Relaxed structures: HfB2 on GaP(110)

The contact is strained to fit the semiconductor's face, in one or more orientations, and the learned potential PET-MAD chose the terminations. DFT then relaxed each cell, with the semiconductor's middle held.

A periodic cell with two interfaces (B60Ga39Hf36P43), relaxed in r2SCAN:
178
Lattice="3.8537 5.45 0 -7.7075 5.45 0 0.5282 -1.8516 41.9705" pbc="T T T"
Ga -1.927 2.725 0
Ga 1.927 2.725 0
P -3.854 4.088 0
P 0 4.088 0
Ga -1.927 8.175 0
P -3.854 9.537 0
Ga 0 0 1.927
P -1.927 1.363 1.927
Ga -3.854 5.45 1.927
Ga 0 5.45 1.927
P -5.781 6.812 1.927
P -1.927 6.812 1.927
Ga -1.927 2.725 3.854
Ga 1.927 2.725 3.854
P -3.854 4.087 3.854
P 0 4.088 3.854
Ga -1.927 8.175 3.854
P -3.854 9.537 3.854
Ga -0.024 -0.003 5.772
P -1.948 1.364 5.78
Ga -3.882 5.452 5.765
Ga -0.019 5.451 5.766
P -5.805 6.812 5.786
P -1.951 6.806 5.772
Ga -1.97 2.728 7.708
Ga 1.891 2.711 7.728
P -3.905 4.079 7.673
P -0.034 4.074 7.672
Ga -1.976 8.166 7.695
P -3.897 9.534 7.689
Ga -0.078 0.012 9.593
P -1.991 1.38 9.639
Ga -3.932 5.443 9.579
Ga -0.046 5.445 9.566
P -1.992 6.783 9.608
P -5.858 6.818 9.681
P -3.947 4.002 11.459
P -0.098 4.105 11.503
Ga -2.09 8.168 11.515
P -3.968 9.534 11.474
Ga -1.963 2.686 11.635
Ga 1.846 2.714 11.663
Ga -0.178 5.812 13.091
Ga -3.993 5.533 13.162
Ga 0.001 -0.369 13.584
P -1.975 1.378 13.602
P -5.96 6.761 13.616
P -2.225 7.007 13.588
P -4.16 3.708 14.925
P 0.335 4.373 14.954
Hf -2.605 8.626 15.941
Hf 0.722 2.187 16.044
Hf 2.61 5.03 16.035
Hf -4.495 5.976 16.038
Hf 0.055 6.816 15.96
Hf -1.907 4.057 16.085
B -2.226 6.35 16.933
B -1.568 1.818 16.971
B -4.181 3.66 16.973
B 0.352 4.536 16.993
B -6.708 5.443 16.977
B -4.805 8.194 16.966
B -2.875 2.718 17.846
B -5.451 4.549 17.845
B -0.949 5.458 17.846
B -3.506 7.279 17.841
B -0.297 0.909 17.871
B 1.629 3.631 17.855
Hf -1.273 7.72 18.746
Hf -0.63 3.177 18.772
Hf -3.196 5.006 18.761
Hf 1.306 5.912 18.759
Hf -5.759 6.816 18.774
Hf -3.839 9.542 18.762
B -0.303 0.908 19.708
B -2.883 2.729 19.696
B 1.619 3.639 19.699
B -5.44 4.538 19.694
B -0.943 5.452 19.693
B -3.512 7.27 19.699
B -1.594 1.817 20.609
B -4.165 3.634 20.604
B 0.337 4.547 20.605
B -6.728 5.45 20.607
B -2.23 6.365 20.602
B -4.802 8.18 20.608
Hf 0.656 2.271 21.516
Hf -1.915 4.091 21.515
Hf 2.584 5 21.518
Hf -4.479 5.908 21.513
Hf 0.014 6.815 21.512
Hf -2.555 8.629 21.515
B 0.977 0 22.434
B -1.593 1.821 22.435
B 2.904 2.728 22.435
B -4.164 3.636 22.433
B 0.332 4.544 22.431
B -2.235 6.362 22.433
B -0.309 0.911 23.344
B -2.881 2.728 23.345
B 1.618 3.634 23.344
B -5.447 4.545 23.345
B -0.952 5.454 23.341
B -3.522 7.268 23.346
Hf 1.938 1.364 24.264
Hf -0.63 3.183 24.259
Hf 3.867 4.09 24.265
Hf -3.199 4.997 24.265
Hf 1.296 5.904 24.262
Hf -1.274 7.724 24.262
B -0.309 0.913 25.171
B -2.879 2.729 25.172
B 1.617 3.633 25.17
B -5.445 4.546 25.175
B -0.955 5.449 25.169
B -3.525 7.267 25.175
B 0.977 0.002 26.079
B -1.598 1.821 26.079
B 2.904 2.72 26.084
B -4.16 3.635 26.084
B 0.333 4.54 26.068
B -2.247 6.362 26.083
Hf 0.65 2.274 27.018
Hf -1.913 4.094 27.02
Hf 2.584 4.997 27.006
Hf -4.491 5.902 27.031
Hf 0.005 6.809 27.006
Hf -2.561 8.639 27.019
B 0.981 0.012 27.94
B -1.59 1.811 27.924
B 2.891 2.731 27.933
B -4.169 3.64 27.931
B 0.335 4.539 27.91
B -2.241 6.352 27.933
B -0.319 0.926 28.817
B -2.87 2.718 28.784
B 1.632 3.622 28.802
B -5.446 4.534 28.844
B -0.937 5.45 28.813
B -3.549 7.294 28.807
Hf -0.613 3.204 29.741
Hf 3.847 4.159 29.746
Hf 1.352 5.818 29.736
Hf -1.275 7.692 29.693
Hf 1.879 1.357 29.838
Hf -3.159 5.001 29.819
P -2.886 2.555 30.823
P -3.527 7.337 30.858
Ga 0.574 3.258 32.218
P 2.323 4.936 32.18
P -1.402 4.986 32.212
P -5.501 5.179 32.203
Ga -3.421 9.155 32.633
Ga -3.464 3.972 32.694
Ga -1.438 0.877 34.146
Ga -1.397 6.303 34.173
P -3.384 2.269 34.29
P 0.455 2.251 34.324
Ga -5.375 6.335 34.283
P -3.38 7.623 34.337
P 2.414 4.987 36.142
Ga -3.334 3.61 36.224
Ga 0.49 3.622 36.212
P -5.278 4.949 36.193
P -1.423 4.99 36.171
Ga -3.368 9.061 36.218
Ga -1.399 0.873 38.117
P -3.325 2.236 38.117
P 0.528 2.236 38.117
Ga -5.252 6.323 38.117
Ga -1.399 6.323 38.117
P -3.325 7.686 38.117
Ga -3.325 3.598 40.044
Ga 0.528 3.598 40.044
P -5.252 4.961 40.044
P -1.399 4.961 40.044
P 2.455 4.961 40.044
Ga -3.326 9.048 40.044
